Relaxed structures: amorphous Zr62Ta27Al11

A learned potential made each cell by melting and quenching, and DFT then relaxed it at 0 K.

A cell of the glass, with its volume free (11 Al, 27 Ta and 62 Zr atoms), relaxed in r2SCAN:
100
Lattice="12.8342 0 0 0 12.8342 0 0 0 12.8342" pbc="T T T"
Ta 7.432 4.603 0.222
Zr 11.892 10.141 0.178
Zr 2.282 10.628 0.275
Ta 5.269 10.259 0.383
Al 10.668 12.703 0.428
Zr 11.296 7.15 0.722
Zr 8.91 2.055 0.869
Zr 5.814 2.217 0.963
Zr 2.615 3.16 1.031
Zr 7.718 12.117 1.121
Al 3.406 7.968 1.207
Zr 12.332 2.492 1.428
Ta 7.556 9.1 1.414
Ta 10.127 4.602 1.715
Zr 1.172 5.917 1.827
Zr 4.884 5.147 1.913
Ta 8.128 6.45 2.293
Al 5.107 12.44 2.287
Zr 2.373 0.378 2.594
Zr 0.461 9.086 2.65
Zr 10.051 9.634 2.7
Zr 12.275 12.083 2.75
Ta 7.469 3.599 2.91
Zr 5.72 8.03 3.175
Zr 3.287 10.209 3.224
Al 9.281 12.198 3.494
Ta 11.006 7.007 3.555
Ta 7.082 0.937 3.692
Zr 10.104 2.024 3.694
Zr 4.634 2.437 3.684
Ta 2.24 4.02 3.8
Zr 12.167 4.349 3.818
Zr 6.811 10.743 3.97
Zr 3.46 6.881 4.083
Ta 0.455 1.726 4.336
Ta 9.365 4.94 4.572
Ta 6.593 5.417 4.655
Zr 0.763 6.822 4.738
Zr 8.457 7.817 4.909
Ta 1.256 11.964 5.105
Zr 4.324 12.261 5.14
Ta 11.689 9.188 5.275
Zr 11.203 12.408 5.528
Ta 4.698 9.459 5.639
Al 9.247 10.386 5.688
Al 7.852 3.047 5.823
Zr 4.084 4.337 5.941
Zr 1.804 9.394 6.011
Zr 8.308 0.18 6.198
Al 0.93 3.969 6.243
Zr 2.806 1.681 6.344
Zr 10.923 2.79 6.301
Al 5.711 1.612 6.364
Zr 11.298 5.977 6.541
Zr 5.524 6.917 6.577
Al 0.258 0.943 7.108
Zr 2.432 6.504 7.147
Ta 7.095 9.296 7.075
Ta 8.318 5.868 7.25
Ta 9.896 8.393 7.554
Zr 12.149 11.001 7.746
Ta 2.525 11.759 7.697
Zr 5.636 11.665 7.967
Zr 12.773 8.173 8.051
Zr 6.122 3.991 8.162
Zr 3.871 9.112 8.445
Ta 10.706 0.822 8.497
Zr 7.451 1.218 8.647
Zr 9.355 3.399 8.715
Zr 2.98 3.98 8.824
Zr 8.755 11.113 8.841
Zr 12.69 3.499 8.9
Zr 4.386 1.371 9.263
Zr 4.988 6.586 9.545
Zr 7.963 7.925 9.537
Zr 10.713 6.083 9.562
Zr 1.366 0.524 9.728
Zr 1.766 6.488 9.842
Zr 1.287 10.128 10.108
Al 7.627 5.222 10.315
Ta 3.844 11.307 10.414
Zr 10.961 8.681 10.521
Ta 6.12 9.677 10.529
Zr 11.438 11.666 10.523
Ta 9.211 0.544 10.969
Ta 7.264 2.542 11.109
Zr 6.457 12.49 11.056
Zr 11.743 1.912 11.201
Ta 1.891 2.826 11.214
Zr 4.869 3.937 11.289
Al 3.627 8.58 11.344
Zr 9.911 4.169 11.704
Zr 8.803 10.176 11.898
Zr 0.084 4.882 12.064
Ta 3.026 5.748 12.239
Zr 0.892 7.848 12.168
Ta 8.91 6.99 12.291
Zr 3.782 0.565 12.479
Zr 6.079 7.286 12.47
Zr 0.747 0.234 12.733

A cell of the glass, with its volume free (11 Al, 27 Ta and 62 Zr atoms), relaxed in r2SCAN:
100
Lattice="12.8295 0 0 0 12.8295 0 0 0 12.8295" pbc="T T T"
Zr 0.09 8.436 0.28
Zr 3.566 4.543 0.431
Ta 3.106 7.514 0.426
Ta 7.76 10.823 0.632
Zr 7.298 0.995 0.658
Zr 6.049 6.574 0.68
Ta 6.556 3.745 0.836
Zr 2.142 0.65 0.93
Ta 5.107 11.967 1.09
Zr 2.72 10.167 1.234
Al 0.989 5.866 1.409
Zr 10.193 12.562 1.435
Ta 10.524 6.986 1.544
Zr 9.534 2.913 1.644
Zr 5.4 9.213 2.163
Zr 0.183 11.095 2.159
Zr 4.739 1.776 2.308
Zr 12.248 1.756 2.283
Al 7.978 8.117 2.373
Zr 10.086 9.83 2.549
Zr 1.834 3.221 2.578
Zr 8.241 5.352 2.684
Ta 11.729 4.795 2.868
Zr 4.99 5.141 3.051
Zr 7.475 12.29 3.241
Zr 2.96 7.92 3.432
Zr 12.657 7.959 3.407
Ta 7.17 2.667 3.556
Ta 4.264 11.285 3.775
Zr 2.147 0.503 3.926
Al 9.886 1.098 4.038
Zr 1.59 5.285 4.336
Ta 7.217 9.712 4.437
Zr 11.836 11.809 4.439
Zr 6.28 7.257 4.53
Zr 9.513 7.485 4.628
Zr 4.142 3.176 4.817
Ta 1.683 10.368 4.831
Al 5.558 0.748 4.852
Zr 9.778 3.847 4.882
Zr 12.653 2.736 5.21
Al 11.822 5.903 5.582
Zr 7.061 4.72 5.673
Zr 9.38 10.98 5.66
Ta 1.342 7.536 5.927
Ta 11.744 8.907 5.946
Zr 4.353 9.245 6.02
Zr 8.131 1.476 6.281
Zr 3.754 5.919 6.253
Al 0.82 12.812 6.334
Zr 3.613 12.299 6.494
Ta 10.878 0.799 6.742
Zr 6.598 11.598 6.739
Zr 2.471 2.41 7.002
Al 0.953 4.817 7.226
Zr 7.248 8.557 7.214
Zr 5.458 2.522 7.322
Ta 10.953 3.877 7.494
Ta 11.931 11.033 7.51
Zr 9.335 6.308 7.555
Zr 1.891 9.478 7.808
Zr 5.665 5.518 8.246
Ta 8.097 3.72 8.276
Zr 12.331 7.106 8.339
Ta 9.217 11.985 8.399
Zr 0.151 1.682 8.542
Ta 2.399 6.715 8.819
Zr 10.058 9.151 8.762
Ta 4.799 8.161 8.943
Zr 4.704 10.779 9.055
Zr 1.644 11.83 9.163
Zr 7.076 0.917 9.3
Zr 4.023 0.979 9.36
Zr 10.099 1.903 9.413
Zr 2.903 3.888 9.857
Zr 12.685 4.313 9.943
Ta 11.561 12.163 9.932
Al 9.829 4.74 10.075
Zr 7.607 10.067 10.086
Zr 7.53 6.673 10.155
Ta 12.63 9.448 10.213
Zr 6.105 3.751 10.619
Ta 2.459 8.951 10.806
Ta 1.638 1.304 10.948
Zr 4.365 6.405 11.004
Zr 10.818 7.188 11.071
Al 9.012 12.653 11.303
Ta 1.203 6.333 11.386
Ta 6.183 12.156 11.385
Ta 8.597 2.711 11.619
Al 3.392 11.781 11.569
Zr 5.206 9.356 11.908
Zr 11.597 1.48 12.067
Zr 10.542 10.266 12.134
Zr 0.495 11.477 12.149
Zr 4.469 1.775 12.158
Ta 1.087 3.406 12.52
Zr 8.329 8.269 12.506
Al 8.633 5.363 12.577
Zr 11.418 4.691 12.733

A cell of the glass, with its volume free (11 Al, 27 Ta and 62 Zr atoms), relaxed in r2SCAN:
100
Lattice="12.8423 0 0 0 12.8423 0 0 0 12.8423" pbc="T T T"
Zr 6.156 0.654 0.06
Zr 11.26 3.204 0.323
Al 5.676 10.695 0.326
Ta 7.861 3.274 0.373
Zr 9.767 6.032 0.497
Ta 10.79 8.763 0.59
Zr 0.809 10.787 0.644
Zr 1.226 1.12 0.683
Al 2.322 6.654 0.698
Zr 8.588 11.698 1.016
Ta 6.856 6.125 1.087
Ta 12.579 5.623 1.192
Zr 3.457 9.488 1.705
Al 10.011 1.417 2.026
Zr 2.562 3.542 2.048
Zr 3.791 0.131 2.08
Zr 5.661 3.525 2.061
Al 6.259 8.662 2.083
Al 11.243 10.873 2.198
Zr 0.364 8.424 2.399
Ta 4.444 6.506 2.464
Ta 7.467 1.332 2.749
Zr 9.118 4.174 2.821
Zr 6.501 11.509 3.077
Zr 12.415 3.415 3.184
Zr 8.95 9.17 3.154
Zr 12.341 0.375 3.48
Zr 1.363 5.825 3.589
Zr 10.954 6.671 3.556
Zr 1.739 11.08 3.571
Ta 9.418 12.145 3.839
Zr 7.093 6.302 3.883
Al 5.095 1.478 4.167
Al 2.728 8.215 4.198
Ta 2.219 1.512 4.349
Zr 4.279 4.294 4.63
Zr 5.244 9.607 4.607
Ta 6.99 3.3 4.943
Zr 11.654 10.224 4.904
Zr 9.811 2.315 5.017
Al 4.726 6.986 5.24
Ta 0.229 7.722 5.557
Zr 7.305 0.444 5.745
Zr 4.034 12.123 5.704
Ta 12.685 2.121 5.944
Zr 11.908 5.056 5.887
Ta 8.874 5.209 5.89
Zr 1.88 4.04 5.967
Zr 8.345 10.588 5.961
Ta 0.977 12.35 5.955
Ta 1.926 9.765 6.274
Zr 10.212 7.764 6.447
Zr 7.146 8.044 6.456
Zr 10.63 12.622 6.55
Zr 5.195 2.117 6.945
Zr 5.865 5.317 7.18
Zr 2.616 6.497 7.17
Zr 2.538 1.574 7.407
Ta 4.462 8.944 7.353
Zr 12.382 10.455 7.84
Zr 7.833 3.272 7.909
Ta 6.115 11.077 7.935
Ta 10.539 2.133 8.153
Al 0.077 0.669 8.386
Ta 10.609 4.854 8.403
Zr 2.784 11.503 8.384
Ta 8.387 6.375 8.479
Zr 12.338 7.137 8.572
Zr 8.108 0.412 8.675
Zr 0.547 3.769 8.707
Zr 9.441 9.831 8.763
Zr 1.988 8.717 9.021
Zr 3.647 3.9 9.275
Ta 6.913 8.622 9.332
Zr 4.709 6.822 9.571
Zr 4.913 0.468 9.703
Ta 10.736 12.474 9.7
Zr 4.682 10.146 10.349
Ta 2.17 1.619 10.375
Zr 1.995 6.268 10.583
Zr 12.228 9.628 10.618
Ta 12.023 2.097 10.657
Zr 6.325 2.903 10.675
Zr 9.396 3.881 10.668
Zr 10.019 7.338 10.672
Zr 0.922 11.976 10.66
Zr 7.384 11.43 10.803
Al 11.961 5.169 10.988
Zr 7.149 5.859 11.048
Ta 9.897 10.678 11.593
Zr 9.104 1.142 11.732
Ta 2.337 9.218 11.818
Zr 1.352 3.842 12.087
Ta 0.041 7.587 12.201
Al 3.339 12.134 12.18
Zr 4.477 4.901 12.374
Zr 4.908 7.824 12.46
Zr 7.893 8.752 12.478
Ta 3.828 2.086 12.584
Zr 11.577 12.808 12.762

A cell of the glass, with its volume free (11 Al, 27 Ta and 62 Zr atoms), relaxed in r2SCAN:
100
Lattice="12.8363 0 0 0 12.8363 0 0 0 12.8363" pbc="T T T"
Ta 5.31 0.884 0.177
Zr 0.145 2.563 0.385
Zr 6.064 10.752 0.447
Ta 0.9 9.823 0.488
Zr 11.873 5.243 0.817
Ta 6.578 8.051 1.095
Zr 10.037 1.633 1.331
Zr 3.71 9.051 1.329
Al 7.187 2.627 1.387
Zr 4.279 3.663 1.388
Zr 9.206 6.837 1.526
Zr 11.549 8.35 1.45
Ta 7.835 12.685 1.485
Zr 11.181 11.138 1.57
Zr 1.469 7.076 1.776
Zr 6.529 5.358 1.994
Zr 2.684 1.412 2.08
Al 1.642 4.277 2.228
Zr 8.493 9.855 2.457
Al 12.317 0.727 2.6
Zr 4.483 11.599 2.693
Zr 1.458 11.519 2.775
Al 5.481 1.486 3.152
Zr 11.911 3.687 3.314
Zr 9.033 4.52 3.333
Zr 4.073 6.403 3.374
Ta 5.818 9.043 3.632
Al 9.86 12.44 3.633
Zr 8.313 1.865 4.025
Ta 11.115 6.837 4.002
Zr 0.242 9.011 4.103
Zr 3.364 3.448 4.329
Zr 7.859 7.094 4.316
Zr 3.053 9.082 4.27
Zr 7.065 11.877 4.422
Ta 0.986 1.795 4.557
Zr 1.033 5.86 4.689
Zr 10.347 9.742 4.667
Ta 12.42 11.892 4.921
Zr 6.24 4.248 4.955
Zr 3.121 12.823 5.017
Ta 11.194 1.702 5.226
Zr 10.604 4.79 5.914
Ta 4.881 10.48 5.909
Al 5.38 7.504 5.98
Zr 5.703 1.234 6.149
Zr 7.578 9.405 6.317
Zr 9.649 12.529 6.533
Ta 12.475 7.514 6.603
Ta 1.888 10.395 6.621
Zr 3.583 5.232 6.686
Al 9.778 7.606 6.683
Ta 3.272 2.335 6.921
Zr 8.282 2.63 6.941
Zr 0.655 3.584 6.851
Ta 2.588 7.74 6.901
Ta 7.678 5.741 7.068
Zr 0.777 0.487 7.234
Zr 11.847 10.291 7.387
Al 3.796 12.268 7.748
Al 5.753 3.694 7.82
Zr 6.709 11.755 7.872
Zr 10.964 2.493 8.222
Zr 10.232 5.455 8.646
Zr 4.383 9.481 8.596
Zr 0.672 5.848 8.744
Zr 5.53 6.405 8.877
Ta 1.16 8.793 8.925
Ta 11.299 7.984 9.148
Zr 9.26 10.467 9.066
Zr 8.032 7.885 9.167
Al 8.736 0.689 9.298
Al 3.006 1.143 9.347
Zr 3.264 3.996 9.442
Zr 11.492 12.579 9.445
Zr 5.803 1.443 9.522
Zr 8.021 3.804 9.741
Ta 3.146 7.074 9.945
Zr 1.538 11.557 9.865
Zr 0.58 2.062 10.151
Ta 11.938 4.464 10.815
Ta 7.167 11.575 10.799
Zr 4.469 11.817 10.771
Ta 5.727 8.815 11.102
Ta 10.595 2.06 11.186
Zr 11.844 10.093 11.177
Ta 2.922 9.359 11.375
Zr 10.315 6.766 11.496
Zr 0.631 7.356 11.618
Zr 5.693 3.678 11.666
Zr 7.192 6.379 11.661
Ta 7.811 1.503 11.826
Ta 3.127 2.035 11.868
Ta 9.644 12.205 11.93
Zr 1.879 4.636 12.041
Zr 8.71 9.319 12.208
Ta 12.31 12.818 12.409
Zr 9.106 4.166 12.662
Zr 4.204 6.513 12.665
Zr 2.485 12.139 12.828

A cell of the glass, with its volume free (11 Al, 27 Ta and 62 Zr atoms), relaxed in r2SCAN:
100
Lattice="12.8338 0 0 0 12.8338 0 0 0 12.8338" pbc="T T T"
Ta 10.612 2.537 0.003
Zr 3.245 1.761 0.132
Ta 1.873 4.481 0.158
Zr 5.694 0.301 0.585
Zr 7.704 10.798 0.789
Zr 7.723 2.914 0.911
Zr 2.496 11.554 0.915
Ta 9.501 4.972 1.003
Zr 11.36 7.354 0.955
Ta 8.562 7.808 0.975
Ta 5.886 8.231 0.956
Zr 0.323 1.3 1.062
Ta 3.088 8.792 1.183
Ta 10.461 12.598 1.161
Ta 4.041 6.071 1.341
Zr 12.345 4.466 1.851
Zr 5.089 3.305 2.169
Al 0.41 9.137 2.22
Zr 10.401 9.879 2.407
Zr 4.985 10.774 2.467
Zr 7.833 0.482 2.592
Ta 6.624 6.077 2.639
Ta 2.243 3.636 2.71
Ta 12.583 12.001 2.83
Zr 10.177 2.315 2.913
Zr 1.697 6.667 2.888
Zr 2.476 0.512 3.086
Al 5.211 0.682 3.464
Zr 9.374 6.535 3.522
Ta 4.553 8.004 3.488
Zr 7.533 8.902 3.545
Zr 7.658 3.816 4.041
Zr 2.317 10.194 3.971
Zr 12.784 2.03 4.153
Ta 4.201 5.352 4.195
Zr 9.882 12.185 4.32
Zr 12.122 7.524 4.596
Zr 11.218 4.602 4.79
Al 12.295 10.345 4.925
Zr 6.71 11.312 4.889
Zr 3.625 2.484 5.05
Ta 1.44 4.682 5.062
Ta 3.832 12.334 5.62
Zr 6.751 1.335 5.716
Zr 6.477 7.001 5.744
Zr 2.553 7.438 5.79
Zr 1.036 12.686 5.761
Zr 9.626 9.655 5.919
Ta 9.533 1.652 6.119
Zr 4.658 9.545 6.159
Zr 5.82 4.203 6.471
Zr 9.612 6.966 6.526
Ta 11.808 2.779 6.884
Al 1.91 10.24 6.855
Zr 8.803 4.092 7.042
Zr 11.336 12.295 6.969
Al 8.388 11.986 7.094
Zr 1.691 2.504 7.226
Zr 0.209 5.811 7.228
Zr 12.185 8.723 7.355
Zr 3.203 5.08 7.645
Al 5.745 12.026 7.666
Ta 7.142 9.257 7.772
Zr 4.798 1.964 8.129
Ta 5.093 7.4 8.428
Zr 2.684 12.529 8.451
Zr 2.049 8.076 8.699
Zr 7.664 1.496 8.759
Ta 7.826 6.517 8.825
Ta 0.054 0.999 9.015
Zr 10.691 5.668 8.969
Ta 9.564 8.7 9.055
Al 0.058 3.787 9.2
Zr 4.447 9.992 9.27
Zr 0.113 10.877 9.398
Zr 10.019 11.775 9.401
Zr 10.517 2.209 9.503
Zr 5.724 4.697 9.558
Zr 2.896 2.636 10.123
Zr 7.27 11.332 10.137
Zr 1.822 5.548 10.406
Zr 12.145 8.073 10.527
Zr 4.619 12.787 10.634
Zr 8.686 3.912 10.885
Zr 7.067 8.498 10.875
Ta 6.048 2.352 11.289
Ta 9.491 6.836 11.332
Zr 2.113 9.702 11.285
Al 1.552 12.829 11.253
Zr 4.16 7.339 11.382
Al 11.591 0.246 11.451
Ta 0.346 2.639 11.52
Ta 11.684 5.028 11.736
Zr 8.509 0.61 11.767
Zr 9.812 9.954 11.926
Al 4.354 4.33 12.023
Al 4.944 10.314 12.252
Zr 6.761 5.693 12.404
Ta 1.195 7.143 12.756
Zr 12.606 10.675 12.798

A cell of the glass, with its volume free (11 Al, 27 Ta and 62 Zr atoms), relaxed in r2SCAN:
100
Lattice="12.8401 0 0 0 12.8401 0 0 0 12.8401" pbc="T T T"
Zr 3.459 11.565 0.215
Al 8.106 12.74 0.161
Zr 0.779 0.137 0.321
Zr 2.265 5.3 0.443
Zr 11.865 9.855 0.541
Zr 6.083 4.417 0.72
Al 5.734 9.909 0.819
Zr 3.732 2.253 0.898
Al 12.1 2.39 1.115
Zr 10.719 12.731 1.108
Zr 8.72 10.131 1.262
Zr 3.477 7.936 1.449
Zr 6.825 7.312 1.513
Ta 5.772 12.578 1.817
Ta 7.348 2.137 1.94
Ta 8.659 4.917 2.068
Zr 0.363 7.471 2.143
Ta 1.534 3.233 2.36
Zr 11.643 4.953 2.364
Zr 1.34 10.453 2.356
Ta 3.937 5.154 2.632
Al 2.955 0.154 2.727
Zr 10.237 7.571 2.65
Al 10.069 2.425 2.872
Ta 4.141 10.372 3.157
Zr 8.58 12.598 3.164
Zr 0.021 0.581 3.439
Zr 4.861 2.448 3.458
Zr 10.852 10.463 3.514
Zr 7.045 10.017 3.588
Ta 6.462 4.882 3.752
Al 5.201 7.375 3.842
Zr 1.48 5.607 4.181
Zr 7.999 7.236 4.271
Ta 2.728 8.297 4.292
Ta 12.387 3.277 4.567
Zr 5.378 12.512 4.728
Zr 7.625 2.22 4.77
Zr 9.505 4.66 4.754
Zr 2.316 2.164 5.028
Ta 0.261 8.889 5.002
Zr 2.081 11.609 5.001
Zr 10.461 0.94 5.334
Ta 11.84 6.283 5.301
Zr 3.967 5.042 5.564
Zr 5.19 9.298 5.86
Zr 10.001 8.6 6.008
Zr 8.48 11.268 6.144
Zr 11.902 11.274 6.107
Zr 5.052 2.255 6.484
Zr 6.545 6.453 6.588
Ta 0.23 1.386 6.811
Zr 2.187 7.029 6.936
Zr 0.848 4.486 7.049
Zr 2.409 9.907 7.115
Zr 10.715 3.282 7.179
Al 2.943 0.091 7.436
Ta 7.802 0.853 7.375
Zr 9.676 6.043 7.395
Ta 12.349 8.401 7.641
Zr 5.669 11.479 7.551
Zr 7.614 3.639 7.761
Ta 7.607 9.004 7.96
Zr 10.775 0.449 8.386
Al 10.301 10.279 8.432
Zr 2.702 2.644 8.648
Zr 4.75 4.858 8.606
Ta 0.207 10.931 8.702
Zr 4.64 8.123 8.752
Ta 7.922 11.627 9.164
Zr 5.584 1.282 9.253
Ta 12.774 3.122 9.342
Ta 7.143 6.291 9.334
Zr 12.166 6.162 9.415
Ta 9.598 7.714 9.5
Ta 1.703 8.431 9.514
Zr 3.448 11.073 9.731
Zr 0.958 0.428 9.866
Zr 9.784 4.235 10.024
Zr 2.134 5.495 10.116
Zr 8.519 1.272 10.405
Ta 11.862 9.044 10.454
Ta 6.904 3.799 10.679
Zr 6.581 8.801 10.978
Zr 11.156 11.905 11.028
Al 3.528 0.87 11.186
Al 4.184 3.535 11.161
Ta 11.51 1.771 11.31
Zr 9.162 9.857 11.299
Al 1.152 10.534 11.409
Zr 5.938 11.732 11.384
Zr 4.961 6.366 11.527
Ta 3.615 8.951 11.6
Zr 1.448 2.775 11.84
Zr 8.203 6.112 12.013
Zr 12.138 4.674 12.147
Ta 0.98 7.704 12.098
Ta 6.125 1.593 12.292
Zr 10.842 7.26 12.508
Zr 9.26 2.968 12.831
